Relaxed point defects in BiInS3 (P21/m)

Each is one defect in a periodic cell, named by the atoms that it adds and removes. Nearby atoms may have rearranged, and its site needn't be the most stable one. Unless it was free, the lattice is the bulk crystal's, which may come from another functional.

W in place of one Bi atom (Bi9In10S30W, charge -1, atomic moments summing to 1.9 μB), loosely relaxed in HSE06:
50
Lattice="-6.5329 7.7746 0.0755 6.8868 0 -9.8574 -6.1791 -3.8873 -9.7064" pbc="T T T"
S -3.098 0.947 -18.033
S -6.322 3.165 -17.866
W 1.203 -2.877 -16.384
Bi -5.327 1.05 -16.111
S -0.828 -2.865 -15.026
S 2.169 -1.2 -14.868
S -1.062 0.916 -14.751
S -4.499 3.152 -14.722
S -4.398 -0.918 -14.516
Bi -0.064 -1.032 -13.277
Bi -0.157 2.869 -13.235
Bi -6.65 2.983 -13.18
S -5.688 -2.993 -11.266
S -2.396 2.859 -11.262
S -2.299 -1.012 -11.206
S 4.169 -0.962 -11.226
S 0.921 0.96 -11.195
S -5.695 1.002 -11.139
S -8.969 3.007 -11.052
S -5.62 4.838 -11.097
S 0.858 4.896 -11.144
In -1.321 0.953 -9.855
In 5.223 0.981 -9.888
In -1.388 4.774 -9.904
In -7.908 1.069 -9.766
In -4.491 -0.971 -9.658
In 2.014 -0.97 -9.704
In -4.504 2.928 -9.652
In 2.014 2.905 -9.696
In -7.854 4.874 -9.69
In -11.067 2.941 -9.506
S -0.217 -0.987 -8.298
S 3.041 0.963 -8.32
S -3.425 1.064 -8.259
S -0.218 2.926 -8.347
S -3.403 4.875 -8.308
S -6.726 2.927 -8.237
S -6.608 -1.211 -8.103
S -10.208 4.843 -8.022
Bi -5.577 0.854 -6.364
Bi 0.873 0.99 -6.354
Bi -5.624 4.813 -6.242
S -1.487 1.01 -4.962
S -7.948 4.738 -4.997
S -1.457 4.894 -4.993
S -4.688 2.835 -4.731
S -4.754 6.843 -4.671
Bi -0.54 2.957 -3.391
Bi -7.097 6.855 -3.298
S -2.712 2.951 -1.347

W in place of one Bi atom (Bi9In10S30W, charge -2, atomic moments summing to 1.2 μB), loosely relaxed in HSE06:
50
Lattice="-6.5329 7.7746 0.0755 6.8868 0 -9.8574 -6.1791 -3.8873 -9.7064" pbc="T T T"
S -3.109 0.958 -18.017
S -6.323 3.2 -17.853
W 1.207 -2.865 -16.369
Bi -5.306 1.124 -16.113
S -0.82 -2.868 -15.019
S 2.214 -1.277 -14.799
S -1.006 0.882 -14.773
S -4.488 3.175 -14.695
S -4.411 -0.953 -14.534
Bi -0.061 -1.054 -13.255
Bi -0.152 2.884 -13.252
Bi -6.652 2.972 -13.152
S -5.635 -3.008 -11.352
S 4.132 -0.999 -11.255
S -2.281 -1.025 -11.214
S -5.677 1.005 -11.151
S 0.931 0.969 -11.196
S -2.409 2.852 -11.247
S -5.613 4.832 -11.074
S 0.849 4.894 -11.143
S -8.955 2.992 -11.023
In -1.311 0.954 -9.861
In 5.233 0.989 -9.931
In -1.396 4.783 -9.908
In -4.496 -0.98 -9.666
In 2.019 -0.966 -9.69
In -7.882 1.034 -9.732
In 2.014 2.913 -9.69
In -7.846 4.854 -9.67
In -4.499 2.909 -9.632
In -11.084 2.942 -9.507
S -0.225 2.944 -8.357
S -0.229 -1.003 -8.311
S -3.395 1.039 -8.26
S 2.988 0.971 -8.274
S -3.399 4.87 -8.295
S -6.705 2.891 -8.212
S -6.615 -1.227 -8.097
S -10.217 4.841 -8.014
Bi 0.861 1.001 -6.4
Bi -5.504 0.755 -6.314
Bi -5.623 4.808 -6.248
S -7.948 4.734 -5.022
S -1.446 4.911 -4.985
S -1.553 1.014 -4.912
S -4.702 2.901 -4.674
S -4.775 6.856 -4.715
Bi -0.534 2.941 -3.408
Bi -7.104 6.882 -3.303
S -2.744 3.002 -1.374

W in place of one Bi atom (Bi9In10S30W, charge -3), relaxed in HSE06:
50
Lattice="-6.5329 7.7746 0.0755 6.8868 0 -9.8574 -6.1791 -3.8873 -9.7064" pbc="T T T"
S -2.979 0.91 -18.166
S 0.289 -1.439 -17.801
W -5.329 4.585 -16.317
Bi -4.981 1.723 -16.014
S -0.797 -3.052 -14.925
S 2.07 -1.277 -14.931
S -1.138 0.795 -14.836
S -4.323 -1.131 -14.374
S -4.244 3.456 -14.344
Bi -0.103 -1.104 -13.322
Bi -0.214 2.866 -13.216
Bi -6.56 2.945 -13.018
S -5.689 -2.906 -11.414
S 0.806 4.776 -11.299
S 4.133 -0.998 -11.238
S -8.904 3.114 -11.248
S -2.304 -0.968 -11.122
S 0.918 0.965 -11.143
S -2.407 2.892 -11.13
S -5.511 4.885 -11.077
S -5.686 0.9 -11.02
In 5.247 1.017 -10.034
In -7.99 1.13 -9.967
In -1.324 4.847 -9.795
In -7.723 4.911 -9.789
In -1.294 1.009 -9.748
In 2.016 2.886 -9.685
In -11.072 2.97 -9.655
In 2.037 -0.938 -9.63
In -4.483 2.913 -9.56
In -4.452 -1.052 -9.489
S -0.224 7.137 -8.365
S -0.231 -1.019 -8.26
S 3.046 0.974 -8.265
S -6.776 2.954 -8.307
S -0.171 2.977 -8.302
S -3.409 1.067 -8.161
S -3.414 4.888 -8.223
S -10.293 4.676 -7.855
Bi -5.743 0.75 -6.405
Bi 0.928 1.068 -6.34
Bi -5.663 4.799 -6.233
S -1.166 5.056 -5.066
S -1.516 1.01 -5.012
S -7.98 4.741 -4.976
S -4.803 2.783 -4.694
S -4.783 6.791 -4.697
Bi -0.444 2.946 -3.498
Bi -0.581 -0.878 -3.408
S -2.766 2.907 -1.412

Ru in place of one Bi atom (Bi9In10RuS30, charge -1), relaxed in r2SCAN+rVV10:
50
Lattice="-6.5329 7.7746 0.0755 6.8868 0 -9.8574 -6.1791 -3.8873 -9.7064" pbc="T T T"
S -3.066 0.919 -18.03
S -6.295 3.187 -17.902
Ru 1.186 -2.907 -16.421
Bi -5.265 1.069 -16.122
S -0.811 -2.904 -15.091
S 2.109 -1.279 -14.872
S -1.116 0.933 -14.804
S -4.459 3.206 -14.776
S -4.362 -0.893 -14.483
Bi -0.089 -1.047 -13.344
Bi -6.638 3.011 -13.272
Bi -0.21 2.868 -13.219
S -5.646 -2.913 -11.282
S 4.155 -0.962 -11.242
S 0.92 0.97 -11.218
S -2.415 2.878 -11.224
S 0.868 4.88 -11.162
S -2.385 -1.003 -11.118
S -5.687 0.95 -11.079
S -8.962 2.997 -11.057
S -5.64 4.86 -11.093
In 5.25 0.987 -9.898
In -1.358 4.818 -9.862
In -1.311 0.96 -9.831
In -7.907 1.051 -9.765
In 1.998 -0.977 -9.712
In 2.006 2.889 -9.705
In -4.506 -0.985 -9.616
In -4.535 2.928 -9.645
In -7.88 4.87 -9.642
In -11.056 2.941 -9.519
S -0.21 -0.974 -8.252
S 3.045 0.951 -8.314
S -0.226 2.915 -8.32
S -3.402 4.867 -8.283
S -3.44 1.027 -8.247
S -6.752 2.932 -8.2
S -6.601 -1.233 -8.103
S -10.206 4.855 -8.029
Bi 0.92 0.992 -6.365
Bi -5.574 0.848 -6.35
Bi -5.58 4.816 -6.238
S -1.461 4.915 -5.054
S -1.507 0.985 -4.983
S -7.961 4.816 -4.972
S -4.687 2.826 -4.675
S -4.687 6.83 -4.659
Bi -0.565 2.946 -3.4
Bi -7.08 6.852 -3.304
S -2.733 2.941 -1.366

Ru in place of one Bi atom (Bi9In10RuS30, charge +1, atomic moments summing to 1.8 μB), relaxed in r2SCAN+rVV10:
50
Lattice="-6.5329 7.7746 0.0755 6.8868 0 -9.8574 -6.1791 -3.8873 -9.7064" pbc="T T T"
S -3.075 0.961 -18.004
S -6.276 3.214 -17.764
Ru 1.182 -2.861 -16.338
Bi -5.328 0.987 -16.14
S -0.827 -2.914 -15.1
S 2.124 -1.259 -14.916
S -1.105 0.958 -14.771
S -4.482 3.193 -14.798
S -4.367 -0.927 -14.484
Bi -0.117 -0.998 -13.299
Bi -6.661 2.978 -13.255
Bi -0.158 2.907 -13.209
S 0.91 0.9 -11.267
S -2.419 2.815 -11.308
S -2.366 -1.009 -11.198
S 4.207 -0.967 -11.228
S -5.673 -2.915 -11.131
S -5.705 0.94 -11.077
S -8.983 3.039 -11.076
S -5.625 4.839 -11.136
S 0.867 4.9 -11.116
In -1.319 0.935 -9.865
In -1.417 4.72 -9.944
In 5.206 0.987 -9.835
In -7.948 1.105 -9.803
In 2.025 -0.998 -9.729
In -4.512 2.904 -9.672
In 2.027 2.924 -9.708
In -7.847 4.889 -9.701
In -4.501 -0.998 -9.61
In -11.041 2.968 -9.469
S -0.216 2.919 -8.359
S -0.206 -0.984 -8.309
S -3.448 0.994 -8.273
S 3.034 0.965 -8.338
S -3.407 4.845 -8.299
S -6.725 2.908 -8.219
S -6.584 -1.186 -8.041
S -10.146 4.886 -7.987
Bi -5.612 0.962 -6.397
Bi 0.889 0.969 -6.341
Bi -5.575 4.847 -6.248
S -1.506 0.957 -4.969
S -1.491 4.871 -5.029
S -7.956 4.843 -4.937
S -4.658 2.862 -4.705
S -4.663 6.832 -4.676
Bi -0.567 2.933 -3.4
Bi -7.063 6.83 -3.3
S -2.71 2.941 -1.341

Ru in place of one Bi atom (Bi9In10RuS30, charge +3, atomic moments summing to 1.7 μB), relaxed in r2SCAN+rVV10:
50
Lattice="-6.5329 7.7746 0.0755 6.8868 0 -9.8574 -6.1791 -3.8873 -9.7064" pbc="T T T"
S -3.03 1.032 -17.963
S -6.249 3.278 -17.724
Ru 0.841 -2.9 -16.118
Bi -5.387 0.98 -16.129
S -1.015 -2.886 -14.965
S 1.963 -1.327 -14.915
S -4.63 3.23 -14.787
S -1.113 1.002 -14.712
S -4.395 -0.899 -14.485
Bi -0.102 2.952 -13.204
Bi -0.215 -0.891 -13.1
Bi -6.784 2.88 -13.056
S -2.307 -0.968 -11.303
S 4.233 -0.976 -11.251
S 0.925 0.831 -11.33
S -2.387 2.806 -11.326
S -5.715 0.993 -11.183
S -8.914 2.986 -11.205
S -5.638 4.821 -11.151
S -5.632 -2.872 -11.097
S 0.924 4.939 -11.072
In -1.394 4.71 -9.988
In -1.289 0.935 -9.863
In 5.201 0.986 -9.87
In -7.92 1.099 -9.797
In 2.069 -1.004 -9.738
In -4.48 2.889 -9.703
In -7.849 4.892 -9.747
In -4.493 -1.071 -9.582
In 2.09 3.006 -9.624
In -11.007 2.98 -9.466
S -0.191 2.91 -8.377
S -0.146 -0.957 -8.34
S -3.474 0.916 -8.347
S 3.064 0.975 -8.348
S -3.372 4.829 -8.322
S -6.669 2.86 -8.242
S -9.877 4.86 -8.174
S -6.6 -1.217 -7.985
Bi -5.659 0.974 -6.385
Bi 0.904 0.959 -6.374
Bi -5.538 4.852 -6.285
S -1.499 0.923 -5.011
S -1.528 4.874 -4.989
S -7.935 4.86 -4.934
S -4.628 2.862 -4.738
S -4.629 6.831 -4.714
Bi -0.588 2.891 -3.426
Bi -7.03 6.82 -3.347
S -2.717 2.953 -1.325

Ru in place of one Bi atom (Bi9In10RuS30, charge -3), relaxed in r2SCAN+rVV10:
50
Lattice="-6.5329 7.7746 0.0755 6.8868 0 -9.8574 -6.1791 -3.8873 -9.7064" pbc="T T T"
S -3.079 0.893 -18.054
Bi -5.082 1.024 -16.057
Ru -5.712 4.38 -15.776
S -1.302 -2.651 -15.206
S -1.138 1.019 -14.852
S -3.973 2.987 -14.889
S 1.839 -1.568 -14.73
S -4.304 -0.971 -14.405
Bi -6.452 3.174 -13.538
Bi -0.426 -1.083 -13.36
Bi -0.224 2.919 -13.18
S 4.167 -0.976 -11.209
S -2.428 -0.903 -11.163
S -5.621 1.007 -11.166
S 0.889 0.984 -11.248
S -5.612 -2.918 -11.124
S -8.93 2.883 -11.066
S -2.395 2.995 -11.125
S 0.872 4.889 -11.146
S -5.663 4.901 -11.047
In -7.801 0.968 -9.768
In -1.317 1.008 -9.806
In 5.246 0.972 -9.842
In 1.992 2.887 -9.766
In 1.978 -0.978 -9.722
In -7.923 4.855 -9.721
In -1.291 4.918 -9.669
In -4.493 -0.943 -9.608
In -4.543 2.946 -9.622
In -10.973 2.986 -9.46
S 3.052 0.959 -8.36
S -0.195 -0.921 -8.252
S -0.196 2.886 -8.29
S -6.695 -0.928 -8.243
S -3.435 1.021 -8.236
S -6.715 2.888 -8.162
S -3.447 4.89 -8.186
S -9.931 4.934 -8.139
S -0.147 6.996 -8.134
Bi -5.635 0.69 -6.278
Bi 0.94 0.957 -6.333
Bi -5.624 4.777 -6.253
S -1.467 0.984 -4.955
S -1.398 4.898 -4.98
S -8.005 4.906 -4.881
S -4.681 6.78 -4.651
S -4.728 2.876 -4.636
Bi -0.512 3.024 -3.372
Bi -7.047 6.849 -3.271
S -2.724 2.887 -1.399

Ru in place of one Bi atom (Bi9In10RuS30, charge -2, atomic moments summing to 0.9 μB), loosely relaxed in r2SCAN+rVV10:
50
Lattice="-6.5329 7.7746 0.0755 6.8868 0 -9.8574 -6.1791 -3.8873 -9.7064" pbc="T T T"
S -3.063 0.907 -18.057
Bi -5.084 0.976 -16.095
Ru -5.653 4.468 -15.809
S -1.304 -2.678 -15.073
S -4.013 2.958 -14.851
S -1.134 1.022 -14.826
S 1.871 -1.511 -14.694
S -4.312 -0.976 -14.423
Bi -6.464 3.181 -13.596
Bi -0.386 -1 -13.282
Bi -0.203 2.927 -13.178
S 4.177 -0.974 -11.195
S -5.623 1.007 -11.166
S 0.895 0.986 -11.243
S -5.631 -2.909 -11.136
S -2.43 -0.923 -11.15
S -8.915 2.898 -11.061
S -2.386 2.974 -11.14
S -5.681 4.908 -11.074
S 0.875 4.903 -11.129
In -7.802 0.967 -9.772
In -1.32 0.996 -9.804
In 5.242 0.974 -9.836
In 2.005 2.891 -9.754
In 1.979 -0.98 -9.73
In -7.923 4.852 -9.692
In -1.301 4.898 -9.683
In -4.51 -0.95 -9.609
In -4.542 2.937 -9.644
In -10.985 2.978 -9.483
S -0.201 -0.941 -8.261
S 3.049 0.954 -8.348
S -0.198 2.881 -8.295
S -6.702 -0.948 -8.231
S -3.448 1.011 -8.239
S -6.71 2.891 -8.175
S -3.458 4.876 -8.219
S -9.978 4.915 -8.14
S -0.148 6.982 -8.134
Bi -5.609 0.72 -6.278
Bi 0.921 0.94 -6.333
Bi -5.621 4.772 -6.253
S -1.477 0.991 -4.955
S -1.39 4.915 -5.033
S -8 4.89 -4.891
S -4.706 2.858 -4.651
S -4.687 6.777 -4.648
Bi -0.528 3.031 -3.388
Bi -7.053 6.849 -3.277
S -2.724 2.886 -1.401

Ru in place of one Bi atom (Bi9In10RuS30, atomic moments summing to 0.9 μB), loosely relaxed in r2SCAN+rVV10:
50
Lattice="-6.5329 7.7746 0.0755 6.8868 0 -9.8574 -6.1791 -3.8873 -9.7064" pbc="T T T"
S -3.066 0.933 -18.015
S -6.263 3.193 -17.813
Ru 1.195 -2.883 -16.391
Bi -5.306 1.016 -16.134
S -0.819 -2.887 -15.104
S 2.126 -1.257 -14.9
S -1.119 0.971 -14.792
S -4.449 3.204 -14.812
S -4.353 -0.909 -14.472
Bi -0.099 -1.011 -13.349
Bi -6.633 3.024 -13.286
Bi -0.181 2.899 -13.21
S -2.421 2.838 -11.279
S -5.675 -2.908 -11.177
S 4.199 -0.958 -11.23
S 0.911 0.959 -11.229
S -2.39 -0.999 -11.142
S -5.7 0.952 -11.061
S -8.977 3.033 -11.075
S -5.625 4.857 -11.109
S 0.867 4.901 -11.127
In -1.402 4.749 -9.919
In -1.32 0.952 -9.841
In 5.225 0.984 -9.838
In -7.939 1.1 -9.793
In 2.019 -0.975 -9.724
In -4.517 2.923 -9.653
In 2.021 2.905 -9.713
In -7.859 4.888 -9.68
In -4.488 -0.989 -9.593
In -11.039 2.963 -9.478
S -0.199 -0.969 -8.285
S 3.045 0.963 -8.324
S -0.215 2.928 -8.339
S -3.405 4.868 -8.288
S -3.449 1.023 -8.243
S -6.735 2.936 -8.211
S -6.581 -1.198 -8.054
S -10.173 4.872 -7.974
Bi -5.608 0.919 -6.362
Bi 0.913 0.987 -6.339
Bi -5.581 4.838 -6.232
S -1.488 0.976 -4.966
S -1.473 4.9 -5.03
S -7.958 4.846 -4.947
S -4.669 2.852 -4.684
S -4.671 6.839 -4.66
Bi -0.555 2.952 -3.392
Bi -7.066 6.839 -3.291
S -2.702 2.938 -1.343

Ru in place of one Bi atom (Bi9In10RuS30, charge +2, atomic moments summing to 2.5 μB), loosely relaxed in r2SCAN+rVV10:
50
Lattice="-6.5329 7.7746 0.0755 6.8868 0 -9.8574 -6.1791 -3.8873 -9.7064" pbc="T T T"
S -3.058 0.972 -17.994
S -6.281 3.198 -17.755
Ru 1.086 -2.897 -16.284
Bi -5.31 0.963 -16.152
S -0.875 -2.888 -15.109
S 2.084 -1.271 -14.905
S -4.489 3.216 -14.801
S -1.104 0.978 -14.749
S -4.366 -0.934 -14.482
Bi -0.119 -0.957 -13.245
Bi -0.142 2.924 -13.2
Bi -6.685 2.951 -13.216
S 0.91 0.877 -11.275
S -2.399 2.816 -11.305
S -2.359 -1.016 -11.207
S 4.209 -0.968 -11.229
S -5.711 1.003 -11.152
S -5.624 4.832 -11.151
S -5.671 -2.886 -11.107
S -8.951 3.042 -11.118
S 0.882 4.913 -11.098
In -1.319 0.927 -9.867
In -1.413 4.727 -9.943
In 5.192 0.982 -9.839
In -7.933 1.113 -9.812
In 2.038 -0.999 -9.723
In -4.504 2.908 -9.687
In 2.042 2.943 -9.695
In -7.832 4.885 -9.706
In -4.483 -1.039 -9.623
In -11.03 2.961 -9.465
S -0.21 2.927 -8.356
S -0.197 -0.982 -8.317
S -3.481 0.953 -8.312
S 3.038 0.975 -8.332
S -3.411 4.837 -8.297
S -6.717 2.895 -8.232
S -6.584 -1.191 -8.033
S -10.126 4.857 -7.994
Bi -5.619 0.966 -6.382
Bi 0.886 0.962 -6.345
Bi -5.57 4.845 -6.252
S -1.515 0.957 -4.972
S -1.484 4.89 -5.019
S -7.964 4.85 -4.924
S -4.645 2.862 -4.713
S -4.66 6.828 -4.684
Bi -0.572 2.924 -3.412
Bi -7.065 6.821 -3.316
S -2.7 2.949 -1.334

Ru in place of one Bi atom (Bi9In10RuS30, charge +3, atomic moments summing to 1.6 μB), relaxed in HSE06:
50
Lattice="-6.5329 7.7746 0.0755 6.8868 0 -9.8574 -6.1791 -3.8873 -9.7064" pbc="T T T"
S -3.021 1.082 -17.893
S -6.228 3.326 -17.734
Ru 0.789 -2.887 -16.092
Bi -5.466 1.022 -16.096
S -1.033 -2.846 -15.007
S 1.96 -1.464 -14.928
S -4.705 3.17 -14.754
S -1.041 1.056 -14.698
S -4.462 -0.905 -14.53
Bi -0.011 2.965 -13.191
Bi -0.236 -0.875 -13.086
Bi -6.798 2.835 -13.02
S -2.288 -0.919 -11.408
S 0.943 0.741 -11.436
S -2.363 2.807 -11.358
S -5.75 1.068 -11.267
S 4.248 -0.97 -11.233
S -8.932 2.992 -11.164
S -5.668 4.789 -11.132
S -5.609 -2.8 -11.019
S 0.945 4.966 -11.006
In -1.394 4.697 -10.014
In -1.255 0.937 -9.922
In 5.191 0.984 -9.853
In 2.075 -1.021 -9.753
In -7.933 1.115 -9.799
In -7.877 4.964 -9.847
In -4.467 2.871 -9.744
In 2.136 3.09 -9.502
In -4.53 -1.174 -9.397
In -11.001 2.992 -9.434
S -0.201 2.844 -8.461
S -0.147 -0.957 -8.404
S -3.477 0.873 -8.447
S 3.034 0.96 -8.374
S -3.383 4.795 -8.361
S -6.615 2.718 -8.201
S -9.751 4.811 -8.164
S -6.643 -1.206 -7.9
Bi -5.648 0.997 -6.374
Bi 0.845 0.972 -6.422
Bi -5.563 4.883 -6.306
S -1.479 0.902 -4.965
S -7.888 4.894 -4.858
S -1.564 4.852 -4.949
S -4.622 2.93 -4.8
S -4.648 6.833 -4.79
Bi -0.571 2.904 -3.438
Bi -6.971 6.831 -3.335
S -2.737 2.965 -1.253

Ru in place of one Bi atom (Bi9In10RuS30, charge +2, atomic moments summing to 2.5 μB), relaxed in HSE06:
50
Lattice="-6.5329 7.7746 0.0755 6.8868 0 -9.8574 -6.1791 -3.8873 -9.7064" pbc="T T T"
S -3.026 1.024 -17.941
S -6.252 3.236 -17.734
Ru 0.98 -2.892 -16.194
Bi -5.37 1.005 -16.122
S -0.936 -2.89 -15.167
S 1.989 -1.296 -14.848
S -1.077 1.035 -14.724
S -4.608 3.203 -14.74
S -4.415 -0.936 -14.516
Bi -0.171 -0.917 -13.198
Bi -0.064 2.922 -13.202
Bi -6.754 2.901 -13.125
S 0.898 0.777 -11.385
S -5.757 1.118 -11.289
S -2.375 2.803 -11.307
S -2.39 -0.987 -11.196
S 4.25 -0.972 -11.23
S -8.994 3.048 -11.129
S -5.677 4.826 -11.146
S -5.657 -2.84 -11.034
S 0.91 4.928 -11.041
In -1.404 4.705 -9.976
In -1.298 0.919 -9.889
In -7.947 1.158 -9.856
In 2.04 -1.018 -9.774
In 5.194 0.987 -9.841
In -4.511 2.913 -9.733
In -7.875 4.897 -9.704
In 2.099 3.041 -9.585
In -4.407 -1.138 -9.508
In -11.031 2.971 -9.418
S -0.164 -0.956 -8.354
S -3.517 0.953 -8.37
S 3.027 0.961 -8.398
S -0.193 2.894 -8.395
S -3.409 4.83 -8.354
S -6.683 2.824 -8.26
S -6.541 -1.225 -7.984
S -9.923 4.806 -8.035
Bi -5.648 0.948 -6.394
Bi 0.861 0.954 -6.387
Bi -5.584 4.845 -6.284
S -1.492 4.844 -4.989
S -1.462 0.918 -4.949
S -7.905 4.877 -4.868
S -4.648 2.887 -4.777
S -4.66 6.813 -4.765
Bi -0.534 2.916 -3.424
Bi -6.987 6.818 -3.303
S -2.713 2.971 -1.277

Ru in place of one Bi atom (Bi9In10RuS30, charge +1, atomic moments summing to 1.8 μB), loosely relaxed in HSE06:
50
Lattice="-6.5329 7.7746 0.0755 6.8868 0 -9.8574 -6.1791 -3.8873 -9.7064" pbc="T T T"
S -3.088 0.969 -18.022
S -6.27 3.245 -17.752
Ru 1.18 -2.861 -16.328
Bi -5.35 0.991 -16.155
S -0.814 -2.906 -15.079
S 2.099 -1.254 -14.924
S -1.064 0.956 -14.759
S -4.509 3.187 -14.81
S -4.402 -0.926 -14.52
Bi -0.085 -0.984 -13.297
Bi -6.636 2.99 -13.271
Bi -0.123 2.896 -13.209
S 0.902 0.894 -11.259
S -2.407 2.803 -11.288
S -2.368 -1.012 -11.174
S 4.221 -0.974 -11.214
S -5.676 -2.909 -11.108
S -5.716 0.935 -11.064
S -8.98 3.044 -11.058
S -5.634 4.831 -11.135
S 0.872 4.899 -11.099
In -1.416 4.711 -9.956
In -1.317 0.926 -9.861
In 5.197 0.985 -9.839
In -7.956 1.105 -9.807
In 2.027 -1.002 -9.74
In -4.521 2.902 -9.68
In 2.026 2.924 -9.703
In -7.841 4.892 -9.706
In -4.505 -0.997 -9.597
In -11.042 2.977 -9.459
S 3.024 0.958 -8.362
S -0.215 2.916 -8.37
S -0.196 -0.99 -8.321
S -3.463 0.998 -8.29
S -3.413 4.84 -8.329
S -6.726 2.903 -8.222
S -6.593 -1.201 -8.03
S -10.161 4.892 -7.996
Bi -5.629 0.953 -6.416
Bi 0.868 0.968 -6.35
Bi -5.602 4.844 -6.251
S -1.458 4.875 -5.007
S -1.47 0.957 -4.937
S -7.926 4.845 -4.901
S -4.679 2.858 -4.747
S -4.693 6.836 -4.708
Bi -0.539 2.94 -3.397
Bi -7.033 6.834 -3.286
S -2.71 2.942 -1.327

Ru in place of one Bi atom (Bi9In10RuS30, atomic moments summing to 0.9 μB), loosely relaxed in HSE06:
50
Lattice="-6.5329 7.7746 0.0755 6.8868 0 -9.8574 -6.1791 -3.8873 -9.7064" pbc="T T T"
S -3.08 0.94 -18.034
S -6.264 3.218 -17.806
Ru 1.208 -2.877 -16.384
Bi -5.324 1.023 -16.144
S -0.804 -2.892 -15.084
S 2.095 -1.233 -14.895
S -1.077 0.962 -14.777
S -4.475 3.199 -14.815
S -4.388 -0.908 -14.506
Bi -0.069 -1.015 -13.356
Bi -6.609 3.021 -13.302
Bi -0.145 2.887 -13.207
S -2.409 2.829 -11.262
S -5.671 -2.906 -11.153
S 4.209 -0.964 -11.217
S 0.904 0.951 -11.214
S -2.389 -1.001 -11.12
S -8.985 3.038 -11.057
S -5.639 4.853 -11.114
S 0.865 4.901 -11.113
S -5.71 0.945 -11.042
In -1.405 4.742 -9.926
In -1.321 0.946 -9.836
In 5.217 0.985 -9.843
In -7.949 1.104 -9.8
In 2.02 -0.984 -9.731
In -4.526 2.925 -9.66
In 2.019 2.902 -9.712
In -7.856 4.889 -9.685
In -4.487 -0.984 -9.582
In -11.044 2.968 -9.463
S -0.193 -0.974 -8.297
S -3.461 1.028 -8.259
S 3.039 0.956 -8.344
S -0.214 2.928 -8.348
S -3.411 4.861 -8.312
S -6.739 2.942 -8.221
S -6.581 -1.209 -8.054
S -10.179 4.879 -7.995
Bi -5.621 0.912 -6.385
Bi 0.886 0.983 -6.343
Bi -5.607 4.837 -6.238
S -1.441 4.897 -5.016
S -1.459 0.981 -4.935
S -7.927 4.845 -4.911
S -4.692 2.854 -4.721
S -4.696 6.843 -4.69
Bi -0.526 2.958 -3.385
Bi -7.035 6.85 -3.278
S -2.702 2.941 -1.333

Ru in place of one Bi atom (Bi9In10RuS30, charge -1), loosely relaxed in HSE06:
50
Lattice="-6.5329 7.7746 0.0755 6.8868 0 -9.8574 -6.1791 -3.8873 -9.7064" pbc="T T T"
S -3.085 0.922 -18.044
S -6.283 3.196 -17.899
Ru 1.2 -2.906 -16.422
Bi -5.294 1.076 -16.126
S -0.785 -2.904 -15.088
S 2.09 -1.266 -14.888
S -1.084 0.933 -14.782
S -4.477 3.2 -14.796
S -4.398 -0.893 -14.511
Bi -0.06 -1.058 -13.362
Bi -6.609 3.026 -13.291
Bi -0.178 2.863 -13.213
S -5.657 -2.915 -11.263
S 4.182 -0.96 -11.219
S 0.906 0.965 -11.203
S -2.402 2.868 -11.218
S -2.385 -1.001 -11.096
S -5.7 0.938 -11.05
S -5.653 4.858 -11.086
S 0.858 4.886 -11.139
S -8.973 3.003 -11.048
In 5.247 0.982 -9.878
In -1.371 4.802 -9.867
In -1.319 0.962 -9.824
In -7.925 1.063 -9.768
In 2.005 -0.981 -9.721
In -4.529 2.929 -9.652
In 2.006 2.887 -9.708
In -4.499 -0.985 -9.598
In -7.889 4.87 -9.645
In -11.053 2.947 -9.502
S -0.2 -0.973 -8.272
S 3.029 0.949 -8.331
S -3.462 1.028 -8.254
S -0.22 2.912 -8.335
S -3.417 4.867 -8.303
S -6.742 2.942 -8.222
S -6.592 -1.237 -8.105
S -10.201 4.861 -8.04
Bi -5.603 0.837 -6.363
Bi 0.899 0.991 -6.376
Bi -5.615 4.813 -6.251
S -1.464 0.988 -4.957
S -1.433 4.916 -5.029
S -7.93 4.811 -4.94
S -4.719 2.826 -4.714
S -4.726 6.831 -4.69
Bi -0.536 2.951 -3.397
Bi -7.053 6.856 -3.294
S -2.713 2.932 -1.34

Ru in place of one Bi atom (Bi9In10RuS30, charge -3), loosely relaxed in HSE06:
50
Lattice="-6.5329 7.7746 0.0755 6.8868 0 -9.8574 -6.1791 -3.8873 -9.7064" pbc="T T T"
S -3.099 0.9 -18.053
Bi -5.094 1.051 -16.059
Ru -5.722 4.363 -15.764
S -1.307 -2.641 -15.217
S -3.984 2.971 -14.875
S -1.106 1.025 -14.835
S 1.803 -1.565 -14.737
S -4.336 -0.961 -14.433
Bi -6.44 3.178 -13.572
Bi -0.433 -1.104 -13.388
Bi -0.186 2.913 -13.171
S 4.195 -0.981 -11.186
S -2.414 -0.9 -11.152
S 0.885 0.987 -11.232
S -5.63 -2.936 -11.09
S -5.631 0.997 -11.145
S -2.378 2.989 -11.112
S 0.862 4.891 -11.121
S -8.936 2.882 -11.041
S -5.678 4.906 -11.029
In -7.811 0.975 -9.762
In -1.316 1.009 -9.803
In 5.235 0.967 -9.827
In 1.994 2.885 -9.762
In 1.983 -0.978 -9.728
In -7.93 4.858 -9.729
In -1.3 4.904 -9.667
In -4.481 -0.937 -9.621
In -4.532 2.95 -9.633
In -10.97 2.992 -9.439
S 3.04 0.957 -8.368
S -6.685 -0.905 -8.263
S -0.186 -0.919 -8.265
S -3.449 1.025 -8.255
S -0.192 2.884 -8.304
S -6.695 2.9 -8.182
S -9.923 4.945 -8.162
S -3.463 4.889 -8.211
S -0.152 7.001 -8.148
Bi -5.651 0.659 -6.293
Bi 0.916 0.959 -6.34
Bi -5.642 4.77 -6.26
S -1.369 4.884 -4.962
S -1.422 0.986 -4.934
S -7.966 4.892 -4.867
S -4.757 2.881 -4.655
S -4.718 6.786 -4.673
Bi -0.483 3.037 -3.372
Bi -7.025 6.85 -3.268
S -2.709 2.883 -1.368
